Relaxed structures from a DFT study of gaseous Al(SH); name: (sulfanyl)aluminium

They can include metastable forms and fragments. An ion may have rearranged or come apart. Learned potentials proposed many of the starting structures.

The neutral form of Al(SH) (1 Al, 1 H and 1 S atoms, singlet), relaxed in ωB97X-D3(BJ):
3
pbc="F F F"
Al 0.448 -1.004 1.09
S -0.789 0.228 -0.307
H 0.342 0.776 -0.784

The cation of Al(SH) (1 Al, 1 H and 1 S atoms, charge +1, doublet), relaxed in ωB97X-D3(BJ):
3
pbc="F F F"
Al 0.428 -0.979 1.046
S -0.774 0.205 -0.273
H 0.345 0.774 -0.773

The anion of Al(SH) (1 Al, 1 H and 1 S atoms, charge -1, doublet), relaxed in ωB97X-D3(BJ):
3
pbc="F F F"
Al 0.527 -1.066 1.19
S -0.758 0.213 -0.276
H 0.232 0.853 -0.914
